Relaxed structures from a DFT study of Cl on O's site in amorphous In-Ga-Zn oxide (In:Ga:Zn = 2:3:1)

They can include metastable forms and reference structures, such as a clean host or a free molecule. Learned potentials proposed many of the starting structures, and made any amorphous part.

A periodic cell (ClGa36In24O101Zn12, charge +1), relaxed in r2SCAN:
174
Lattice="13.0351 0 0 0 13.0351 0 0 0 13.0351" pbc="T T T"
O 0.674 7.914 0.011
Ga 1.671 1.054 0.062
Ga 8.59 4.273 0.121
O 11.317 6.872 0.244
O 5.628 9.852 0.23
Ga 5.536 3.312 0.296
O 3.488 0.817 0.393
O 6.772 4.644 0.487
Ga 3.588 5.629 0.472
Ga 0.123 6.184 0.598
O 8.411 0.038 0.966
O 8.525 10.274 0.955
In 6.791 11.519 1.033
O 12.526 4.352 1.058
Ga 4.354 8.76 1.165
In 0.267 11.102 1.205
O 1.947 5.601 1.346
O 8.019 7.55 1.302
O 11.694 9.689 1.277
Zn 9.739 6.63 1.354
Ga 12 1.243 1.483
O 0.747 1.692 1.542
O 9.577 4.738 1.571
In 9.963 11.593 1.822
O 11.789 12.493 1.761
Ga 4.299 1.086 2.038
O 5.473 2.553 1.983
In 6.431 6.267 1.983
Zn 7.25 1.296 2.115
In 1.237 3.666 2.088
O 4.518 5.454 2.053
O 5.792 12.952 2.107
O 2.89 8.758 2.322
O 5.655 8.204 2.489
O 12.969 6.874 2.55
O 10.979 2.173 2.687
O 2.927 2.721 2.842
In 11.167 4.257 2.809
In 11.65 8.448 2.939
In 8.276 9.068 2.885
In 1.965 7.07 3.015
O 1.217 11.378 3.026
Zn 4.441 3.945 3.187
O 9.853 7.419 3.221
O 7.228 10.889 3.192
O 8.108 2.372 3.401
O 10.099 10.13 3.42
O 3.696 0.253 3.581
O 9.434 12.837 3.556
O 7.229 5.494 3.71
O 0.034 4.061 3.755
Ga 9.689 1.576 3.864
In 2.658 10.146 3.924
Zn 5.324 12.128 3.967
Ga 2.554 1.495 4.233
Zn 7.138 3.659 4.45
Zn 5.607 8.787 4.371
O 12.505 9.606 4.387
Ga 8.153 11.915 4.443
O 2.404 5.648 4.511
O 4.58 10.431 4.468
O 0.847 0.937 4.579
O 10.195 4.829 4.637
Ga 0.491 12.174 4.587
In 8.752 6.395 4.686
O 5.234 3.675 4.866
O 7.65 8.563 4.903
Ga 0.701 5.146 5.035
O 2.15 8.324 4.98
Ga 10.959 10.569 5.107
O 6.756 12.883 5.107
O 11.803 12.212 5.209
O 10.285 1.979 5.573
O 5.24 7.358 5.686
O 1.753 11.174 5.682
O 2.633 2.425 5.804
O 12.925 6.671 5.782
O 9.129 10.975 5.755
In 0.361 8.835 6.045
Zn 0.586 2.174 6.106
Ga 9.858 3.701 6.077
In 3.279 6.905 6.108
Ga 4.064 3.493 6.202
O 8.02 3.752 6.255
Ga 7.938 9.681 6.386
Zn 11.084 0.444 6.55
O 0.379 4.144 6.566
O 8.259 6.68 6.716
O 11.594 9.873 6.848
O 6.459 10.674 6.849
O 4.408 12.814 6.79
Ga 3.073 11.509 6.947
Ga 6.234 12.565 6.861
O 3.315 4.96 7.101
Ga 6.388 6.96 7.053
Ga 12.197 5.932 7.28
O 12.52 1.346 7.433
O 10.782 4.687 7.399
O 4.865 2.703 7.656
O 7.06 0.907 7.818
O 3.626 9.956 7.819
In 6.8 3.373 7.86
Ga 9.421 7.388 7.938
O 8.931 9.234 7.938
O 5.929 5.436 7.969
O 11.219 7.35 7.984
O 0.967 8.529 7.985
Zn 10.28 10.794 7.969
O 9.943 12.651 7.95
In 1.688 4.177 8.214
O 3.481 7.254 8.209
O 6.336 8.379 8.29
In 3.742 1.144 8.395
Ga 5.398 9.998 8.37
O 2.426 12.512 8.363
O 1.912 2.178 8.555
Ga 8.57 0.459 8.692
Cl 9.392 2.546 8.93
O 0.145 5.494 8.912
Ga 4.242 5.655 8.871
Ga 0.37 1.287 9.013
Ga 2.58 8.719 8.997
In 12.269 8.974 8.995
In 11.438 3.936 9.195
O 5.874 11.625 9.155
O 8.822 6.92 9.612
Zn 7.681 8.71 9.655
O 11.28 10.618 9.74
O 2.954 4.567 9.827
O 6.926 3.733 9.901
Ga 2.115 11.833 10.021
O 12.584 2.551 10.075
O 1.726 10.062 10.12
O 0.545 12.851 10.072
O 4.582 9.328 10.431
O 8.075 0.32 10.515
O 3.946 1.706 10.475
In 7.191 5.71 10.517
O 5.096 6.081 10.468
Ga 0.646 6.459 10.541
O 2.089 7.627 10.579
Ga 6.937 11.841 10.595
O 12.211 7.654 10.658
O 7.951 10.302 10.836
Zn 7.22 2.246 11.021
O 11.064 4.664 11.034
Ga 3.064 3.243 11.115
Zn 9.871 10.466 11.076
In 10.372 6.614 11.23
Ga 4.953 7.714 11.25
O 3.491 12.113 11.191
O 6.836 7.785 11.292
In 12.334 11.96 11.366
Ga 4.548 0.563 11.854
O 0.648 5.314 11.933
O 10.037 8.706 11.929
Ga 1.637 9.043 11.858
Ga 4.404 10.593 11.858
O 1.579 2.562 12.03
O 8.651 5.727 12.024
In 12.56 3.457 12.061
O 13.011 10.13 12.142
O 10.425 12.036 12.098
O 5.839 12.111 12.072
O 5.898 1.81 12.342
O 8.626 2.666 12.319
In 9.552 0.858 12.426
O 3.971 4.058 12.592
Ga 11.914 8.647 12.725
In 7.962 8.797 12.651
O 11.48 1.706 12.79
O 3.056 9.744 12.839
O 0.829 12.518 12.8
O 4.322 7.253 12.971

A periodic cell (ClGa36In24O101Zn12, charge +1), relaxed in HSE06:
174
Lattice="13.0351 0 0 0 13.0351 0 0 0 13.0351" pbc="T T T"
Ga 1.665 1.056 0.061
Ga 8.596 4.266 0.132
O 11.309 6.875 0.243
Ga 5.53 3.33 0.293
O 5.572 9.9 0.28
O 3.484 0.818 0.382
O 6.785 4.643 0.493
Ga 3.586 5.632 0.471
Ga 0.118 6.181 0.593
O 8.533 10.295 0.942
O 8.429 0.043 0.967
In 6.788 11.512 1.032
O 12.525 4.357 1.059
Ga 4.325 8.759 1.171
In 0.237 11.128 1.22
O 1.951 5.602 1.348
O 8.028 7.574 1.327
O 11.741 9.673 1.278
Zn 9.74 6.624 1.373
Ga 11.991 1.259 1.488
O 0.736 1.706 1.533
O 9.59 4.733 1.575
O 11.739 12.506 1.718
In 9.914 11.64 1.873
Ga 4.315 1.064 2.012
O 5.461 2.54 1.962
O 4.546 5.419 2.019
In 6.434 6.271 1.986
Zn 7.253 1.297 2.122
In 1.222 3.677 2.088
O 5.808 12.945 2.107
O 2.864 8.748 2.334
O 12.973 6.891 2.528
O 5.615 8.166 2.474
O 10.982 2.173 2.714
O 2.898 2.747 2.848
In 11.162 4.247 2.819
In 11.663 8.451 2.929
In 8.316 9.08 2.893
In 1.947 7.067 3.015
O 1.19 11.362 3.039
Zn 4.435 3.928 3.175
O 9.873 7.431 3.236
O 7.268 10.887 3.176
O 8.101 2.375 3.413
O 10.121 10.146 3.403
O 3.695 0.272 3.555
O 9.413 12.854 3.593
O 0.025 4.099 3.74
O 7.25 5.508 3.7
Ga 9.68 1.59 3.884
In 2.635 10.132 3.933
Zn 5.3 12.136 3.974
Ga 2.558 1.507 4.219
Zn 5.607 8.779 4.342
O 12.495 9.571 4.398
O 4.568 10.42 4.4
Zn 7.138 3.677 4.462
O 2.391 5.67 4.509
Ga 8.138 11.909 4.462
O 0.864 0.938 4.588
O 10.179 4.826 4.643
Ga 0.508 12.181 4.606
In 8.759 6.404 4.682
O 5.23 3.7 4.859
O 7.657 8.565 4.884
Ga 0.709 5.13 5.05
O 2.135 8.324 5
Ga 10.969 10.562 5.106
O 6.735 12.854 5.122
O 11.818 12.198 5.216
O 10.274 1.983 5.587
O 5.233 7.377 5.693
O 9.128 10.951 5.739
O 1.784 11.199 5.676
O 2.671 2.4 5.806
O 12.922 6.641 5.804
In 0.33 8.784 6.044
Ga 9.849 3.701 6.086
In 3.284 6.904 6.097
Zn 0.635 2.145 6.151
Ga 4.075 3.501 6.201
O 8.017 3.754 6.276
Ga 7.934 9.672 6.378
Zn 11.089 0.443 6.558
O 0.406 4.12 6.567
O 8.248 6.692 6.705
O 11.575 9.844 6.833
O 6.451 10.652 6.838
O 4.411 12.808 6.815
Ga 6.231 12.548 6.885
Ga 3.071 11.517 6.966
O 3.306 4.963 7.084
Ga 6.379 6.965 7.054
Ga 12.187 5.908 7.295
O 12.546 1.302 7.445
O 10.803 4.646 7.409
O 4.878 2.704 7.648
O 7.068 0.896 7.811
O 3.623 9.965 7.839
In 6.793 3.397 7.87
O 5.901 5.437 7.942
Ga 9.396 7.388 7.944
O 8.916 9.225 7.931
O 9.923 12.641 7.933
O 11.193 7.326 7.964
O 0.935 8.553 7.982
Zn 10.279 10.788 7.957
In 1.702 4.193 8.215
O 3.455 7.253 8.193
O 6.328 8.37 8.305
In 3.732 1.167 8.379
Ga 5.398 9.991 8.373
O 2.437 12.53 8.375
O 1.903 2.193 8.542
Ga 8.568 0.456 8.691
Cl 9.393 2.539 8.929
O 0.142 5.474 8.912
Ga 4.245 5.679 8.874
Ga 0.379 1.283 9.031
Ga 2.549 8.716 8.979
In 12.228 8.937 8.976
O 5.913 11.608 9.139
In 11.435 3.912 9.209
O 8.816 6.92 9.623
Zn 7.668 8.71 9.674
O 11.285 10.59 9.715
O 2.981 4.561 9.814
O 6.966 3.76 9.896
Ga 2.144 11.835 10.024
O 12.573 2.534 10.086
O 1.765 10.068 10.123
O 0.575 12.85 10.089
O 5.131 6.121 10.447
O 8.066 0.321 10.502
O 3.931 1.698 10.461
In 7.207 5.719 10.544
Ga 0.627 6.456 10.546
O 4.63 9.344 10.468
O 2.057 7.629 10.551
O 12.186 7.627 10.628
Ga 6.941 11.835 10.599
O 7.961 10.301 10.844
Zn 7.234 2.253 11.016
O 11.072 4.661 11.028
Ga 3.07 3.241 11.112
Zn 9.88 10.482 11.064
In 10.38 6.602 11.242
O 3.504 12.112 11.207
Ga 4.984 7.731 11.274
O 6.863 7.788 11.345
In 12.358 11.933 11.344
Ga 4.553 0.569 11.845
Ga 1.633 9.041 11.84
O 0.638 5.304 11.929
O 10.061 8.715 11.924
Ga 4.393 10.593 11.887
O 1.582 2.559 12.023
O 8.667 5.719 12.034
O 10.445 12.094 11.993
In 12.561 3.458 12.065
O 13.009 10.123 12.127
O 5.855 12.125 12.071
O 5.877 1.844 12.312
O 8.623 2.657 12.336
In 9.569 0.867 12.429
O 3.974 4.074 12.575
Ga 11.922 8.645 12.726
In 8.028 8.794 12.661
O 11.459 1.753 12.817
O 3.035 9.729 12.837
O 0.807 12.523 12.819
O 4.306 7.259 12.966
O 0.661 7.89 12.995

A periodic cell (ClGa36In24O101Zn12, charge -1), relaxed in r2SCAN:
174
Lattice="13.0351 0 0 0 13.0351 0 0 0 13.0351" pbc="T T T"
Ga 1.664 1.06 0.039
Ga 8.592 4.285 0.101
O 11.283 6.844 0.171
Ga 5.527 3.344 0.312
O 5.601 9.899 0.256
O 3.503 0.889 0.368
O 6.768 4.671 0.468
Ga 3.575 5.653 0.479
Ga 0.081 6.168 0.548
O 8.395 0.073 0.906
O 8.485 10.272 0.94
O 12.507 4.346 0.993
In 6.792 11.555 1.014
Ga 4.303 8.773 1.165
O 11.714 9.664 1.211
In 0.239 11.105 1.24
O 1.92 5.617 1.312
Zn 9.702 6.656 1.293
O 7.981 7.572 1.282
Ga 12.021 1.277 1.478
O 0.781 1.685 1.55
O 9.55 4.769 1.568
In 10 11.61 1.693
O 11.832 12.538 1.86
Ga 4.311 1.107 2.031
O 5.479 2.581 1.991
In 1.208 3.679 2.042
In 6.411 6.286 1.965
Zn 7.281 1.308 2.073
O 4.505 5.448 2.051
O 5.798 12.98 2.11
O 2.848 8.7 2.361
O 12.902 6.86 2.498
O 5.606 8.205 2.475
O 10.962 2.215 2.648
O 2.916 2.758 2.809
In 11.169 4.3 2.777
In 11.598 8.446 2.876
In 8.268 9.108 2.865
In 1.876 7.024 3.049
O 1.177 11.294 3.066
Zn 4.414 3.965 3.228
O 9.803 7.423 3.191
O 7.198 10.913 3.189
O 10.12 10.148 3.32
O 8.087 2.386 3.393
O 9.408 12.855 3.485
O 3.699 0.286 3.57
O 0.026 4.096 3.717
O 7.186 5.49 3.691
Ga 9.684 1.588 3.822
In 2.619 10.083 3.987
Zn 5.319 12.157 4.035
Ga 2.52 1.522 4.181
Zn 7.085 3.654 4.441
Zn 5.577 8.776 4.363
O 12.424 9.464 4.436
Ga 8.154 11.941 4.418
O 2.34 5.608 4.547
O 4.559 10.429 4.455
O 0.832 0.946 4.56
O 10.183 4.855 4.623
Ga 0.507 12.185 4.602
In 8.71 6.393 4.666
O 5.181 3.742 4.93
O 7.614 8.55 4.865
O 2.045 8.273 5.022
Ga 0.667 5.023 5.137
Ga 10.946 10.533 5.076
O 11.799 12.163 5.155
O 6.786 12.885 5.172
O 10.295 1.989 5.522
O 9.128 10.902 5.648
O 2.622 2.446 5.743
O 5.163 7.363 5.696
O 1.834 11.265 5.657
O 12.824 6.502 5.888
Ga 9.849 3.701 6.042
In 3.203 6.867 6.148
In 0.196 8.606 6.086
Zn 0.675 2.045 6.248
O 8.008 3.755 6.214
Ga 3.971 3.555 6.258
Ga 7.929 9.675 6.351
Zn 11.037 0.403 6.484
O 0.278 4.007 6.627
O 8.18 6.678 6.698
O 6.48 10.687 6.836
O 4.492 12.844 6.803
O 11.511 9.88 6.883
Ga 3.142 11.535 6.928
Ga 6.343 12.621 6.987
Ga 6.31 6.96 7.069
O 3.133 4.949 7.185
O 12.589 1.008 7.404
Ga 12.091 5.716 7.433
O 10.646 4.528 7.515
O 9.607 12.72 7.646
O 4.802 2.78 7.708
In 6.776 3.352 7.807
O 3.658 9.962 7.794
O 7.1 1.103 7.868
O 5.836 5.415 7.946
O 11.155 7.285 7.928
Ga 9.363 7.388 7.9
O 8.906 9.241 7.912
O 0.913 8.683 8.007
Zn 10.214 10.951 7.969
O 3.458 7.282 8.225
O 6.316 8.382 8.302
In 3.747 1.151 8.381
O 1.879 2.085 8.399
In 1.418 4.078 8.44
Ga 5.422 10.03 8.352
O 2.504 12.48 8.375
Ga 8.804 1.01 8.641
O 0.308 5.774 8.828
Ga 4.129 5.617 8.857
In 12.117 8.966 8.922
Ga 0.313 1.282 9.035
Ga 2.55 8.767 8.972
O 5.923 11.711 9.073
In 10.477 3.232 9.233
O 8.796 6.944 9.591
Zn 7.699 8.775 9.634
O 12.673 2.92 9.668
O 11.198 10.632 9.721
O 7.306 3.768 9.788
O 2.9 4.525 9.873
Ga 2.193 11.876 10.049
Cl 10.966 0.555 10.109
O 1.831 10.107 10.158
O 0.727 12.981 10.236
O 5.078 6.062 10.435
O 4.637 9.368 10.438
O 8.096 0.467 10.466
O 3.926 1.702 10.473
In 7.191 5.744 10.477
Ga 0.641 6.541 10.491
Ga 7.016 11.968 10.503
O 2.11 7.669 10.585
O 12.153 7.685 10.634
O 10.864 4.501 10.846
O 7.97 10.381 10.793
Zn 7.285 2.284 10.994
In 10.379 6.523 11.142
Ga 3.058 3.224 11.153
Ga 4.936 7.713 11.207
Zn 9.887 10.508 11.165
O 3.556 12.123 11.243
O 6.82 7.809 11.259
In 12.377 11.964 11.39
Ga 4.601 0.586 11.848
In 12.498 3.484 11.835
O 0.52 5.345 11.845
O 10.005 8.685 11.894
Ga 1.649 9.07 11.854
Ga 4.444 10.598 11.875
O 1.516 2.549 11.971
O 8.635 5.762 12.023
O 5.925 12.163 12.025
O 13.019 10.114 12.087
O 5.904 1.904 12.283
O 8.672 2.669 12.334
In 9.608 0.825 12.362
O 10.489 11.88 12.442
O 3.94 4.062 12.62
Ga 11.901 8.624 12.635
In 7.96 8.804 12.618
O 11.526 1.745 12.784
O 3.067 9.743 12.861
O 0.86 12.487 12.857
O 4.325 7.261 12.951
O 0.655 7.893 12.99

A periodic cell (ClGa36In24O101Zn12, charge -1), relaxed in HSE06:
174
Lattice="13.0351 0 0 0 13.0351 0 0 0 13.0351" pbc="T T T"
Ga 1.66 1.061 0.033
Ga 8.588 4.28 0.107
O 11.273 6.847 0.174
Ga 5.513 3.359 0.307
O 5.52 9.957 0.308
O 3.497 0.88 0.362
O 6.772 4.666 0.48
Ga 3.567 5.652 0.477
Ga 0.07 6.16 0.545
O 8.405 0.068 0.898
O 8.477 10.278 0.925
O 12.502 4.351 1.004
In 6.784 11.547 1.001
Ga 4.268 8.773 1.173
O 11.781 9.659 1.21
O 1.919 5.614 1.319
Zn 9.703 6.649 1.315
O 7.986 7.586 1.309
In 0.227 11.14 1.279
Ga 12.012 1.293 1.471
O 0.769 1.707 1.527
O 9.556 4.765 1.564
In 9.971 11.647 1.693
O 11.807 12.557 1.852
Ga 4.326 1.078 2.008
O 5.453 2.568 1.97
O 4.526 5.417 2.019
In 6.409 6.287 1.971
Zn 7.288 1.302 2.074
In 1.187 3.689 2.057
O 5.815 12.972 2.104
O 2.824 8.701 2.38
O 12.908 6.881 2.485
O 5.565 8.168 2.459
O 10.961 2.218 2.656
O 2.877 2.786 2.841
In 11.155 4.291 2.78
In 11.613 8.458 2.866
In 8.306 9.127 2.866
In 1.86 7.029 3.043
O 1.17 11.29 3.093
Zn 4.41 3.945 3.209
O 9.826 7.442 3.2
O 7.221 10.909 3.173
O 10.142 10.171 3.288
O 8.083 2.386 3.396
O 9.392 12.869 3.487
O 3.707 0.299 3.552
O 0.004 4.131 3.713
O 7.207 5.506 3.685
Ga 9.679 1.595 3.828
In 2.608 10.075 4.008
Zn 5.311 12.149 4.031
Ga 2.542 1.53 4.192
Zn 5.582 8.766 4.332
O 12.41 9.441 4.445
O 4.553 10.416 4.405
Ga 8.149 11.94 4.414
Zn 7.096 3.672 4.451
O 0.857 0.953 4.57
O 10.164 4.856 4.622
O 2.313 5.643 4.55
Ga 0.526 12.198 4.626
In 8.719 6.41 4.657
O 7.626 8.555 4.842
O 5.184 3.756 4.911
O 2.03 8.282 5.048
Ga 0.651 5.036 5.139
Ga 10.957 10.537 5.07
O 11.818 12.158 5.166
O 6.777 12.867 5.172
O 10.293 1.996 5.522
O 9.132 10.892 5.622
O 5.163 7.376 5.701
O 1.861 11.287 5.663
O 2.683 2.387 5.788
O 12.804 6.492 5.914
Ga 9.845 3.705 6.045
In 3.212 6.874 6.136
In 0.173 8.586 6.092
O 8.009 3.749 6.234
Zn 0.704 2.038 6.263
Ga 4.003 3.552 6.254
Ga 7.932 9.675 6.333
Zn 11.059 0.419 6.49
O 0.323 3.992 6.614
O 8.179 6.699 6.682
O 6.481 10.681 6.814
O 4.499 12.841 6.835
O 11.499 9.859 6.869
Ga 3.14 11.549 6.956
Ga 6.346 12.62 6.991
Ga 6.311 6.966 7.068
O 3.16 4.953 7.161
O 12.62 0.998 7.416
O 10.67 4.496 7.516
Ga 12.077 5.715 7.457
O 9.631 12.72 7.643
O 4.83 2.776 7.701
In 6.792 3.347 7.827
O 3.659 9.974 7.807
O 7.122 1.097 7.859
O 5.838 5.421 7.938
O 11.131 7.276 7.933
Ga 9.343 7.397 7.906
O 8.89 9.239 7.896
O 0.884 8.689 8.008
Zn 10.217 10.941 7.961
O 3.438 7.28 8.209
O 6.31 8.385 8.308
Ga 5.43 10.035 8.327
In 3.737 1.179 8.369
O 1.877 2.113 8.446
In 1.473 4.107 8.396
O 2.508 12.508 8.388
Ga 8.814 0.993 8.643
O 0.303 5.738 8.833
Ga 4.15 5.64 8.856
In 12.097 8.947 8.925
Ga 2.527 8.76 8.959
Ga 0.314 1.288 9.056
O 5.964 11.689 9.059
In 10.483 3.214 9.24
O 8.785 6.948 9.597
Zn 7.683 8.779 9.649
O 12.629 2.888 9.696
O 11.182 10.604 9.703
O 7.296 3.777 9.796
O 2.933 4.525 9.851
Cl 10.959 0.511 10.117
O 1.865 10.112 10.147
Ga 2.199 11.881 10.051
O 0.72 12.966 10.243
O 5.108 6.096 10.424
O 8.099 0.462 10.46
O 3.931 1.697 10.462
In 7.2 5.748 10.483
Ga 0.618 6.526 10.495
O 4.656 9.369 10.48
Ga 7.02 11.958 10.511
O 12.124 7.648 10.61
O 2.067 7.669 10.556
O 10.854 4.495 10.842
O 7.981 10.379 10.801
Zn 7.294 2.283 11.001
Ga 3.061 3.218 11.135
In 10.379 6.504 11.154
Ga 4.963 7.725 11.237
Zn 9.896 10.515 11.165
O 6.841 7.813 11.303
O 3.553 12.125 11.255
In 12.383 11.953 11.401
Ga 4.606 0.588 11.841
In 12.49 3.477 11.825
O 0.504 5.326 11.845
Ga 1.63 9.063 11.829
O 1.521 2.535 11.949
O 10.027 8.687 11.899
Ga 4.401 10.59 11.898
O 8.635 5.753 12.024
O 13.001 10.09 12.027
O 5.934 12.179 12.02
O 5.886 1.927 12.269
In 9.613 0.824 12.353
O 8.666 2.657 12.356
O 10.498 11.886 12.446
O 3.935 4.074 12.599
Ga 11.91 8.62 12.633
In 8.023 8.78 12.627
O 11.509 1.76 12.784
O 0.641 7.866 12.948
O 3.02 9.727 12.862
O 0.843 12.484 12.878
O 4.299 7.265 12.951
